Relaxed point defects in Zr2Co3Ga (P63/mmc)

Each is one defect in a periodic cell, named by the atoms that it adds and removes. Nearby atoms may have rearranged, and its site needn't be the most stable one. Unless it was free, the lattice is the bulk crystal's, which may come from another functional.

Ir in place of one Co atom (Co23Ga8IrZr16, net moment 0.8 μB), relaxed in r2SCAN:
48
Lattice="-4.9686 0 8.2425 -4.9686 0 -8.2425 4.9686 -8.6059 0" pbc="T T T"
Co -1.291 -7.856 -6.182
Co -2.484 -5.797 -6.182
Co -3.783 -3.565 -6.182
Co -4.968 -1.488 -6.182
Zr -0.004 -5.743 -4.703
Zr -2.484 -1.429 -4.7
Ga -0.004 -8.605 -4.108
Ga -2.484 -4.304 -4.123
Zr -2.484 -7.171 -3.517
Zr -4.961 -2.867 -3.539
Co 0 -7.11 -2.061
Co -3.78 -5.051 -2.064
Co -1.188 -5.051 -2.064
Co 1.188 -5.051 -2.057
Co -2.484 -2.805 -2.071
Co -6.264 -0.75 -2.062
Co -3.673 -0.75 -2.059
Co -1.296 -0.75 -2.059
Zr -2.484 -7.153 -0.551
Zr 2.484 -7.171 -0.604
Zr -4.977 -2.867 -0.582
Zr 0.008 -2.867 -0.582
Ga 0.004 -8.605 -0.013
Ga -2.484 -4.271 -0.034
Ga 2.484 -4.304 0.002
Zr -4.973 -5.743 0.581
Zr 0.004 -5.743 0.581
Zr -7.453 -1.429 0.579
Zr -2.484 -1.421 0.577
Co -3.687 -7.978 2.061
Co -1.281 -7.978 2.061
Co 1.291 -7.856 2.061
Ir -2.484 -5.781 2.061
Co -6.154 -3.565 2.061
Co -3.775 -3.504 2.061
Co -1.194 -3.504 2.061
Co -4.969 -1.488 2.061
Zr 0.004 -5.743 3.54
Zr -2.484 -1.421 3.544
Ga 0.004 -8.605 4.135
Ga -2.484 -4.271 4.155
Zr -2.484 -7.153 4.673
Zr -4.977 -2.867 4.703
Co 0 -7.11 6.182
Co -1.188 -5.051 6.185
Co -2.484 -2.805 6.192
Co -3.673 -0.75 6.181
Ga -0.004 -8.605 8.229

Ir in place of one Ga atom (Co24Ga7IrZr16), relaxed in r2SCAN:
48
Lattice="-4.9686 0 8.2425 -4.9686 0 -8.2425 4.9686 -8.6059 0" pbc="T T T"
Co -2.477 -5.795 -6.185
Co -3.777 -3.552 -6.189
Co -1.283 -7.859 -6.123
Co -4.969 -1.485 -6.125
Zr 0 -5.744 -4.703
Zr -2.493 -1.431 -4.727
Ga -2.488 -4.303 -4.121
Ga -4.969 -0.002 -4.065
Zr -2.493 -7.174 -3.516
Zr -4.969 -2.87 -3.518
Co -3.777 -5.054 -2.053
Co -1.191 -5.046 -2.055
Co 1.191 -5.046 -2.055
Co -2.477 -2.81 -2.057
Co -1.283 -0.747 -2.119
Co 0 -7.107 -2.036
Co -6.27 -0.747 -2.038
Co -3.667 -0.747 -2.038
Zr 0 -2.821 -0.555
Zr -2.526 -7.195 -0.541
Zr 2.526 -7.195 -0.541
Zr -4.969 -2.87 -0.547
Ga -2.484 -4.303 0
Ga 2.484 -4.303 0
Ga -4.969 0 0
Ir 0 0 0
Zr 0 -5.735 0.547
Zr -7.494 -1.411 0.541
Zr -2.443 -1.411 0.541
Zr -4.969 -5.785 0.555
Co -1.301 -7.858 2.038
Co 1.301 -7.858 2.038
Co -4.969 -1.499 2.036
Co -3.686 -7.859 2.119
Co -2.492 -5.795 2.057
Co -6.16 -3.56 2.055
Co -3.777 -3.56 2.055
Co -1.192 -3.552 2.053
Zr 0 -5.736 3.518
Zr -2.475 -1.431 3.516
Ga 0 -8.604 4.065
Ga -2.48 -4.303 4.121
Zr -2.475 -7.174 4.727
Zr -4.969 -2.862 4.703
Co 0 -7.121 6.125
Co -3.686 -0.747 6.123
Co -1.192 -5.054 6.189
Co -2.492 -2.81 6.185

Hf in place of one Zr atom (Co24Ga8HfZr15), relaxed in r2SCAN:
48
Lattice="-4.9686 0 8.2425 -4.9686 0 -8.2425 4.9686 -8.6059 0" pbc="T T T"
Co -1.286 -7.847 -6.187
Co -2.471 -5.796 -6.186
Co -3.777 -3.557 -6.184
Co -4.969 -1.493 -6.184
Zr 0 -5.737 -4.7
Zr -2.484 -1.435 -4.708
Ga -2.486 -4.303 -4.12
Ga -4.969 -0.001 -4.123
Zr -2.485 -7.172 -3.535
Zr -4.969 -2.868 -3.537
Co 0 -7.113 -2.06
Co -3.781 -5.052 -2.053
Co -1.191 -5.051 -2.059
Co 1.191 -5.051 -2.059
Co -2.485 -2.808 -2.06
Co -6.263 -0.747 -2.061
Co -3.675 -0.747 -2.061
Co -1.295 -0.747 -2.06
Zr -2.484 -7.171 -0.578
Zr 2.484 -7.171 -0.578
Zr -4.969 -2.869 -0.58
Zr 0 -2.869 -0.585
Ga -7.45 -4.304 -0.002
Ga -2.487 -4.304 -0.002
Ga -4.969 0 0.002
Hf -4.969 -5.737 0.576
Zr 0 -5.735 0.583
Zr -7.455 -1.436 0.582
Zr -2.482 -1.436 0.582
Co -1.295 -7.858 2.061
Co 1.295 -7.858 2.061
Co -3.682 -7.847 2.055
Co -2.498 -5.796 2.056
Co -6.153 -3.568 2.056
Co -3.784 -3.568 2.056
Co -1.192 -3.557 2.059
Co -4.969 -1.496 2.061
Zr 0 -5.737 3.534
Zr -2.485 -1.435 3.535
Ga 0 -8.604 4.123
Ga -2.483 -4.303 4.123
Zr -2.484 -7.172 4.708
Zr -4.969 -2.868 4.705
Co 0 -7.109 6.19
Co -1.188 -5.052 6.189
Co -2.484 -2.808 6.182
Co -3.674 -0.747 6.183
Ga 0 -8.603 8.241

Hf in place of one Co atom (Co23Ga8HfZr16, net moment 2.1 μB), relaxed in r2SCAN:
48
Lattice="-4.9686 0 8.2425 -4.9686 0 -8.2425 4.9686 -8.6059 0" pbc="T T T"
Co -1.291 -7.852 -6.182
Co -2.484 -5.781 -6.182
Co -3.786 -3.547 -6.182
Co -4.98 -1.494 -6.182
Zr -0.08 -5.745 -4.656
Zr -2.484 -1.403 -4.71
Ga -2.484 -4.266 -4.134
Ga -4.977 0 -4.108
Zr -2.484 -7.18 -3.553
Zr -4.967 -2.86 -3.549
Co 0 -7.107 -2.061
Co -3.786 -5.044 -2.103
Co -1.183 -5.044 -2.103
Co -2.484 -2.794 -2.081
Co -6.256 -0.75 -2.057
Co -3.681 -0.75 -2.064
Co -1.288 -0.75 -2.064
Co 1.183 -5.044 -2.018
Zr -2.484 -7.203 -0.636
Zr 2.484 -7.18 -0.568
Zr -4.97 -2.86 -0.572
Zr 0.001 -2.86 -0.572
Ga -2.484 -4.278 -0.098
Ga -7.453 -4.266 0.013
Ga -4.96 0 -0.013
Ga -0.008 0 -0.013
Zr -5.048 -5.745 0.535
Zr 0.08 -5.745 0.535
Zr -7.453 -1.403 0.589
Zr -2.484 -1.445 0.582
Co -3.767 -7.961 2.061
Co -1.202 -7.961 2.061
Co 1.291 -7.852 2.061
Hf -2.484 -5.857 2.061
Co -6.151 -3.547 2.061
Co -3.788 -3.515 2.061
Co -1.181 -3.515 2.061
Co -4.958 -1.494 2.061
Zr -2.484 -1.445 3.539
Zr 0.08 -5.745 3.586
Ga -4.96 0 4.134
Ga -2.484 -4.278 4.219
Zr -4.97 -2.86 4.693
Zr -2.484 -7.203 4.758
Co 0 -7.107 6.182
Co -1.183 -5.044 6.224
Co -2.484 -2.794 6.203
Co -3.681 -0.75 6.185

Hf in place of one Ga atom (Co24Ga7HfZr16), relaxed in r2SCAN:
48
Lattice="-4.9686 0 8.2425 -4.9686 0 -8.2425 4.9686 -8.6059 0" pbc="T T T"
Co -2.488 -5.788 -6.179
Co -3.772 -3.569 -6.182
Co -1.32 -7.845 -6.124
Co -4.969 -1.521 -6.126
Zr 0 -5.754 -4.717
Zr -2.491 -1.423 -4.735
Ga -2.484 -4.303 -4.121
Ga -4.969 0 -4.119
Zr -4.969 -2.862 -3.555
Zr -2.491 -7.183 -3.508
Co 0 -7.12 -2.064
Co -3.772 -5.037 -2.061
Co -1.193 -5.046 -2.07
Co 1.193 -5.046 -2.07
Co -2.488 -2.818 -2.063
Co -1.32 -0.761 -2.118
Co -6.249 -0.746 -2.057
Co -3.688 -0.746 -2.057
Zr -4.969 -2.873 -0.605
Zr 0 -2.945 -0.55
Zr -2.421 -7.131 -0.541
Zr 2.421 -7.131 -0.541
Ga -2.484 -4.303 0
Ga 2.484 -4.303 0
Ga -4.969 0 0
Hf 0 0 0
Zr -7.39 -1.475 0.541
Zr -2.547 -1.475 0.541
Zr -4.969 -5.661 0.55
Zr 0 -5.733 0.605
Co -1.28 -7.86 2.057
Co 1.28 -7.86 2.057
Co -3.649 -7.845 2.118
Co -2.481 -5.788 2.063
Co -6.162 -3.56 2.07
Co -3.775 -3.56 2.07
Co -1.197 -3.569 2.061
Co -4.969 -1.486 2.064
Zr -2.478 -1.423 3.508
Zr 0 -5.744 3.555
Ga -2.484 -4.303 4.121
Ga -4.969 0 4.119
Zr -2.478 -7.183 4.735
Zr -4.969 -2.852 4.717
Co 0 -7.085 6.126
Co -3.649 -0.761 6.124
Co -1.197 -5.037 6.182
Co -2.481 -2.818 6.179

As in place of one Zr atom (AsCo24Ga8Zr15, net moment 1.6 μB), relaxed in r2SCAN:
48
Lattice="-4.9686 0 8.2425 -4.9686 0 -8.2425 4.9686 -8.6059 0" pbc="T T T"
Co -1.291 -7.888 -6.189
Co -2.509 -5.787 -6.181
Co -3.776 -3.555 -6.19
Co -4.964 -1.493 -6.195
Zr -2.48 -1.438 -4.764
Zr 0.004 -5.728 -4.539
Ga 0.005 -8.597 -4.128
Ga -2.461 -4.294 -4.135
Zr -2.482 -7.207 -3.503
Zr -4.964 -2.831 -3.512
Co -1.206 -5.073 -2.05
Co -3.764 -5.044 -2.144
Co -2.499 -2.808 -2.076
Co -6.256 -0.734 -2.06
Co -3.671 -0.734 -2.06
Co -1.298 -0.725 -2.078
Co 0.005 -7.118 -2.033
Co 1.216 -5.073 -2.049
Zr 0.006 -2.881 -0.553
Zr -2.751 -7.008 -0.494
Zr 2.764 -7.007 -0.492
Zr -4.963 -3.174 -0.499
Ga -2.395 -4.247 -0.012
Ga 2.407 -4.246 -0.012
Ga 0.006 -0.103 -0.03
Ga -4.963 -0.007 -0.037
Zr 0.007 -5.794 0.508
Zr -7.403 -1.404 0.468
Zr -2.522 -1.404 0.468
As -4.961 -5.708 1.08
Co -1.287 -7.859 2.031
Co 1.298 -7.858 2.032
Co -4.963 -1.486 2.03
Co -3.666 -7.888 2.054
Co -2.449 -5.788 2.062
Co -1.183 -3.554 2.053
Co -6.179 -3.525 2.057
Co -3.747 -3.525 2.057
Zr 0.003 -5.726 3.518
Zr -2.48 -1.439 3.48
Ga -2.499 -4.295 4.108
Ga -4.964 -0.01 4.085
Zr -2.479 -7.207 4.743
Zr -4.965 -2.828 4.745
Co 0.005 -7.122 6.097
Co -1.195 -5.044 6.099
Co -2.461 -2.808 6.167
Co -3.661 -0.725 6.164

As in place of one Co atom (AsCo23Ga8Zr16, net moment 1.5 μB), relaxed in r2SCAN:
48
Lattice="-4.9686 0 8.2425 -4.9686 0 -8.2425 4.9686 -8.6059 0" pbc="T T T"
Ga -2.484 -4.3 -8.238
Co -1.29 -7.858 -6.182
Co -2.484 -5.797 -6.182
Co -3.78 -3.563 -6.182
Co -4.972 -1.502 -6.182
Zr -0.003 -5.729 -4.694
Zr -2.484 -1.423 -4.699
Ga -0.002 -8.598 -4.114
Ga -2.484 -4.3 -4.126
Zr -2.484 -7.163 -3.559
Zr -4.976 -2.866 -3.544
Co 0 -7.105 -2.061
Co -3.779 -5.044 -2.075
Co -1.19 -5.044 -2.075
Co -2.484 -2.779 -2.105
Co -6.258 -0.734 -2.061
Co -3.679 -0.734 -2.06
Co -1.289 -0.734 -2.06
Co 1.19 -5.044 -2.047
Zr -2.484 -7.204 -0.607
Zr 2.484 -7.163 -0.562
Zr -4.962 -2.866 -0.577
Zr -0.007 -2.866 -0.577
Ga -2.484 -4.244 -0.07
Ga 0.002 -8.598 -0.007
Zr -4.972 -5.729 0.573
Zr 0.003 -5.729 0.573
Zr -7.453 -1.423 0.578
Zr -2.484 -1.423 0.581
Co -3.738 -7.962 2.061
Co -1.231 -7.962 2.061
Co 1.29 -7.858 2.061
As -2.484 -5.946 2.061
Co -6.158 -3.563 2.061
Co -3.763 -3.537 2.061
Co -1.206 -3.537 2.061
Co -4.965 -1.502 2.061
Zr 0.003 -5.729 3.549
Zr -2.484 -1.423 3.54
Ga 0.002 -8.598 4.128
Ga -2.484 -4.244 4.192
Zr -2.484 -7.204 4.728
Zr -4.962 -2.866 4.698
Co 0 -7.105 6.182
Co -1.19 -5.044 6.196
Co -2.484 -2.779 6.226
Co -3.679 -0.734 6.181
Ga -0.002 -8.598 8.236

As in place of one Ga atom (AsCo24Ga7Zr16), relaxed in r2SCAN:
48
Lattice="-4.9686 0 8.2425 -4.9686 0 -8.2425 4.9686 -8.6059 0" pbc="T T T"
Co -1.293 -7.854 -6.172
Co -2.482 -5.794 -6.181
Co -3.772 -3.556 -6.18
Co -4.963 -1.496 -6.172
Zr 0.005 -5.722 -4.703
Zr -2.469 -1.438 -4.693
Ga 0.005 -8.604 -4.128
Ga -2.48 -4.3 -4.12
Zr -2.469 -7.162 -3.545
Zr -4.963 -2.866 -3.541
Co 0.005 -7.112 -2.062
Co -3.772 -5.044 -2.059
Co -1.187 -5.046 -2.056
Co 1.197 -5.046 -2.056
Co -2.481 -2.807 -2.058
Co -6.254 -0.745 -2.064
Co -3.673 -0.744 -2.064
Co -1.293 -0.746 -2.066
Zr -2.477 -7.169 -0.592
Zr 2.487 -7.169 -0.593
Zr -4.963 -2.864 -0.583
Zr 0.005 -2.867 -0.587
As -4.963 -8.603 0.002
Ga 0.005 -8.603 0.002
Ga -7.448 -4.3 0.002
Ga -2.479 -4.3 0.002
Zr -4.964 -5.733 0.591
Zr 0.005 -5.735 0.587
Zr -7.445 -1.432 0.597
Zr -2.482 -1.432 0.597
Co -3.665 -7.854 2.07
Co -1.285 -7.855 2.068
Co 1.296 -7.856 2.068
Co -2.476 -5.794 2.062
Co -6.156 -3.554 2.06
Co -3.772 -3.554 2.06
Co -1.186 -3.556 2.063
Co -4.964 -1.489 2.066
Zr 0.005 -5.734 3.544
Zr -2.489 -1.437 3.549
Ga 0.005 -8.602 4.132
Ga -2.478 -4.3 4.123
Zr -2.489 -7.162 4.697
Zr -4.963 -2.878 4.706
Co 0.005 -7.103 6.176
Co -1.185 -5.044 6.183
Co -2.477 -2.806 6.184
Co -3.665 -0.746 6.176

Ti in place of one Zr atom (Co24Ga8TiZr15, net moment 0.3 μB), relaxed in r2SCAN:
48
Lattice="-4.9686 0 8.2425 -4.9686 0 -8.2425 4.9686 -8.6059 0" pbc="T T T"
Co -1.282 -7.841 -6.195
Co -2.465 -5.794 -6.194
Co -3.777 -3.558 -6.187
Co -4.969 -1.493 -6.189
Zr 0 -5.736 -4.765
Zr -2.481 -1.434 -4.711
Ga 0 -8.605 -4.129
Ga -2.485 -4.305 -4.121
Zr -2.471 -7.172 -3.525
Zr -4.969 -2.861 -3.524
Co 0 -7.112 -2.058
Co -3.782 -5.053 -2.055
Co -1.19 -5.052 -2.057
Co 1.19 -5.052 -2.057
Co -2.485 -2.81 -2.057
Co -6.262 -0.747 -2.058
Co -3.675 -0.747 -2.058
Co -1.295 -0.747 -2.053
Zr -2.531 -7.145 -0.553
Zr 2.531 -7.145 -0.553
Zr -4.969 -2.923 -0.553
Zr 0 -2.868 -0.58
Ga -4.969 -8.583 0.003
Ga -7.434 -4.314 0
Ga -2.504 -4.314 0
Ga -4.969 0 -0.003
Ti -4.969 -5.736 0.578
Zr 0 -5.739 0.575
Zr -7.451 -1.434 0.57
Zr -2.486 -1.434 0.57
Co -3.687 -7.841 2.047
Co -2.503 -5.794 2.049
Co -6.151 -3.576 2.047
Co -3.786 -3.576 2.047
Co -1.294 -7.856 2.062
Co 1.294 -7.856 2.062
Co -1.191 -3.558 2.056
Co -4.969 -1.495 2.06
Zr 0 -5.739 3.545
Zr -2.487 -1.434 3.531
Ga 0 -8.604 4.13
Ga -2.484 -4.305 4.121
Zr -2.497 -7.172 4.717
Zr -4.969 -2.877 4.709
Co 0 -7.106 6.191
Co -1.186 -5.053 6.187
Co -2.484 -2.81 6.186
Co -3.674 -0.747 6.189

Ti in place of one Co atom (Co23Ga8TiZr16, net moment 2.5 μB), relaxed in r2SCAN:
48
Lattice="-4.9686 0 8.2425 -4.9686 0 -8.2425 4.9686 -8.6059 0" pbc="T T T"
Co -1.287 -7.85 -6.18
Co -2.479 -5.781 -6.18
Co -3.778 -3.547 -6.18
Co -4.973 -1.492 -6.18
Zr -0.051 -5.741 -4.673
Zr -2.479 -1.405 -4.715
Ga 0.001 -8.604 -4.117
Ga -2.479 -4.273 -4.127
Zr -2.479 -7.176 -3.54
Zr -4.966 -2.858 -3.546
Co 0.005 -7.106 -2.059
Co -3.778 -5.04 -2.084
Co -1.18 -5.04 -2.084
Co -2.479 -2.803 -2.062
Co -6.252 -0.748 -2.055
Co -3.674 -0.748 -2.063
Co -1.284 -0.748 -2.063
Co 1.191 -5.04 -2.033
Zr -2.479 -7.191 -0.6
Zr 2.49 -7.175 -0.579
Zr -4.961 -2.857 -0.571
Zr 0.003 -2.857 -0.571
Ga -4.967 -8.603 0
Ga 0.009 -8.603 -0.001
Ga -7.448 -4.272 0.01
Ga -2.479 -4.306 -0.042
Zr -5.019 -5.74 0.556
Zr 0.061 -5.74 0.556
Zr -7.448 -1.403 0.597
Zr -2.479 -1.445 0.589
Co -3.741 -7.871 2.063
Co -1.217 -7.871 2.063
Co 1.297 -7.85 2.063
Ti -2.479 -5.857 2.063
Co -6.148 -3.547 2.063
Co -3.783 -3.545 2.063
Co -1.175 -3.545 2.063
Co -4.953 -1.492 2.062
Zr -2.479 -1.446 3.536
Zr 0.061 -5.741 3.57
Ga 0.009 -8.604 4.126
Ga -2.479 -4.307 4.168
Zr -2.479 -7.192 4.723
Zr -4.961 -2.859 4.697
Co 0.005 -7.106 6.184
Co -1.18 -5.04 6.209
Co -2.479 -2.803 6.187
Co -3.675 -0.748 6.188

Ti in place of one Ga atom (Co24Ga7TiZr16), relaxed in r2SCAN:
48
Lattice="-4.9686 0 8.2425 -4.9686 0 -8.2425 4.9686 -8.6059 0" pbc="T T T"
Co -1.291 -7.856 -6.185
Co -2.48 -5.791 -6.18
Co -3.77 -3.56 -6.182
Co -4.965 -1.487 -6.188
Zr 0.005 -5.75 -4.728
Zr -2.482 -1.419 -4.738
Ga 0.004 -8.604 -4.138
Ga -2.479 -4.3 -4.119
Zr -4.964 -2.856 -3.553
Zr -2.484 -7.182 -3.499
Co 0.006 -7.119 -2.066
Co -3.769 -5.04 -2.057
Co -1.186 -5.045 -2.066
Co 1.197 -5.045 -2.066
Co -2.481 -2.809 -2.058
Co -6.246 -0.742 -2.059
Co -3.68 -0.742 -2.059
Co -1.292 -0.745 -2.054
Zr -4.963 -2.87 -0.588
Zr -2.45 -7.148 -0.534
Zr 2.462 -7.147 -0.532
Zr 0.006 -2.903 -0.537
Ti -4.964 -8.604 0.001
Ga 0.005 -8.602 0.002
Ga -7.447 -4.3 0.003
Ga -2.478 -4.301 0.002
Zr -4.963 -5.697 0.542
Zr -7.418 -1.452 0.537
Zr -2.508 -1.452 0.533
Zr 0.005 -5.731 0.589
Co -3.667 -7.855 2.059
Co -1.279 -7.859 2.063
Co 1.288 -7.858 2.064
Co -2.479 -5.792 2.063
Co -6.154 -3.555 2.07
Co -3.772 -3.555 2.07
Co -1.189 -3.56 2.061
Co -4.963 -1.481 2.07
Zr -2.476 -1.417 3.499
Zr 0.004 -5.745 3.554
Ga 0.004 -8.603 4.143
Ga -2.48 -4.3 4.123
Zr -2.476 -7.182 4.746
Zr -4.962 -2.849 4.735
Co 0.005 -7.112 6.191
Co -1.188 -5.04 6.185
Co -2.477 -2.809 6.183
Co -3.666 -0.746 6.187

Mo in place of one Zr atom (Co24Ga8MoZr15, net moment 2.7 μB), relaxed in r2SCAN:
48
Lattice="-4.9686 0 8.2425 -4.9686 0 -8.2425 4.9686 -8.6059 0" pbc="T T T"
Co -1.295 -7.852 -6.193
Co -2.482 -5.8 -6.191
Co -3.779 -3.559 -6.187
Co -4.969 -1.495 -6.19
Zr 0 -5.74 -4.834
Zr -2.484 -1.436 -4.724
Ga 0 -8.601 -4.13
Ga -2.475 -4.306 -4.127
Zr -2.474 -7.173 -3.512
Zr -4.969 -2.862 -3.513
Co 0 -7.115 -2.055
Co -3.764 -5.044 -2.077
Co -2.48 -2.815 -2.051
Co -6.258 -0.743 -2.059
Co -3.679 -0.743 -2.059
Co -1.192 -5.049 -2.046
Co 1.192 -5.049 -2.046
Co -1.291 -0.747 -2.048
Zr 0 -2.866 -0.565
Zr -2.577 -7.116 -0.522
Zr 2.577 -7.116 -0.522
Zr -4.969 -2.974 -0.522
Ga -4.969 -8.573 0.011
Ga -7.425 -4.317 0.011
Ga -2.513 -4.317 0.011
Ga -4.969 -0.001 -0.011
Zr -7.443 -1.427 0.548
Zr -2.494 -1.427 0.548
Mo -4.969 -5.734 0.579
Zr 0 -5.748 0.564
Co -3.674 -7.852 2.049
Co -6.154 -3.559 2.05
Co -3.783 -3.559 2.05
Co -1.287 -7.858 2.059
Co 1.287 -7.858 2.059
Co -2.486 -5.8 2.052
Co -1.189 -3.559 2.056
Co -4.969 -1.486 2.056
Zr -2.485 -1.436 3.519
Zr 0 -5.737 3.559
Ga -2.493 -4.306 4.115
Ga -4.969 -0.004 4.127
Zr -2.495 -7.173 4.73
Zr -4.969 -2.877 4.709
Co 0 -7.125 6.167
Co -1.205 -5.044 6.165
Co -2.489 -2.815 6.192
Co -3.678 -0.747 6.195

Mo in place of one Co atom (Co23Ga8MoZr16, net moment 0.6 μB), relaxed in r2SCAN:
48
Lattice="-4.9686 0 8.2425 -4.9686 0 -8.2425 4.9686 -8.6059 0" pbc="T T T"
Co -1.291 -7.855 -6.182
Co -2.484 -5.79 -6.182
Co -3.787 -3.556 -6.182
Co -4.975 -1.491 -6.182
Zr -0.014 -5.747 -4.684
Zr -2.484 -1.412 -4.705
Ga -2.484 -4.29 -4.129
Ga -4.975 -0.003 -4.108
Zr -2.484 -7.171 -3.547
Zr -4.961 -2.861 -3.546
Co 0 -7.113 -2.061
Co -3.785 -5.045 -2.08
Co -1.184 -5.045 -2.08
Co -2.484 -2.81 -2.073
Co -6.259 -0.758 -2.06
Co -3.678 -0.758 -2.061
Co -1.29 -0.758 -2.061
Co 1.184 -5.045 -2.041
Zr -2.484 -7.167 -0.61
Zr 2.484 -7.171 -0.575
Zr -4.976 -2.861 -0.575
Zr 0.008 -2.861 -0.575
Ga -2.484 -4.28 -0.055
Ga -7.453 -4.29 0.008
Ga -4.962 -0.003 -0.014
Ga -0.006 -0.003 -0.014
Zr -4.983 -5.747 0.563
Zr 0.014 -5.747 0.563
Zr -7.453 -1.412 0.583
Zr -2.484 -1.436 0.58
Co -3.721 -7.929 2.061
Co -1.247 -7.929 2.061
Co 1.291 -7.855 2.061
Mo -2.484 -5.822 2.061
Co -6.15 -3.556 2.061
Co -3.781 -3.522 2.061
Co -1.188 -3.522 2.061
Co -4.962 -1.491 2.061
Zr -2.484 -1.436 3.542
Zr 0.014 -5.747 3.559
Ga -4.962 -0.003 4.135
Ga -2.484 -4.28 4.177
Zr -2.484 -7.167 4.731
Zr -4.976 -2.861 4.697
Co 0 -7.113 6.182
Co -1.184 -5.045 6.202
Co -2.484 -2.81 6.194
Co -3.678 -0.758 6.182

Mo in place of one Ga atom (Co24Ga7MoZr16), relaxed in r2SCAN:
48
Lattice="-4.9686 0 8.2425 -4.9686 0 -8.2425 4.9686 -8.6059 0" pbc="T T T"
Co -2.481 -5.796 -6.183
Co -3.777 -3.556 -6.186
Co -1.283 -7.863 -6.132
Co -4.969 -1.479 -6.134
Zr 0 -5.752 -4.729
Zr -2.492 -1.424 -4.749
Ga -2.486 -4.303 -4.121
Ga -4.969 -0.001 -4.075
Zr -2.492 -7.182 -3.494
Zr -4.969 -2.864 -3.537
Co -3.777 -5.05 -2.057
Co -1.192 -5.044 -2.062
Co 1.192 -5.044 -2.062
Co -2.481 -2.81 -2.06
Co -1.283 -0.743 -2.11
Co 0 -7.115 -2.043
Co -6.265 -0.748 -2.042
Co -3.672 -0.748 -2.042
Zr -4.969 -2.875 -0.564
Zr -2.482 -7.168 -0.51
Zr 2.482 -7.168 -0.51
Zr 0 -2.869 -0.52
Ga -2.484 -4.303 0
Ga 2.484 -4.303 0
Ga -4.969 0 0
Mo 0 0 0
Zr -4.969 -5.737 0.52
Zr -7.45 -1.438 0.51
Zr -2.487 -1.438 0.51
Zr 0 -5.731 0.564
Co -1.297 -7.858 2.042
Co 1.297 -7.858 2.042
Co -4.969 -1.491 2.043
Co -3.686 -7.863 2.11
Co -2.488 -5.796 2.06
Co -6.161 -3.562 2.062
Co -3.777 -3.562 2.062
Co -1.192 -3.556 2.057
Zr 0 -5.741 3.537
Zr -2.477 -1.424 3.494
Ga 0 -8.604 4.075
Ga -2.482 -4.303 4.121
Zr -2.477 -7.182 4.749
Zr -4.969 -2.854 4.729
Co 0 -7.127 6.134
Co -3.686 -0.743 6.132
Co -1.192 -5.05 6.186
Co -2.488 -2.81 6.183
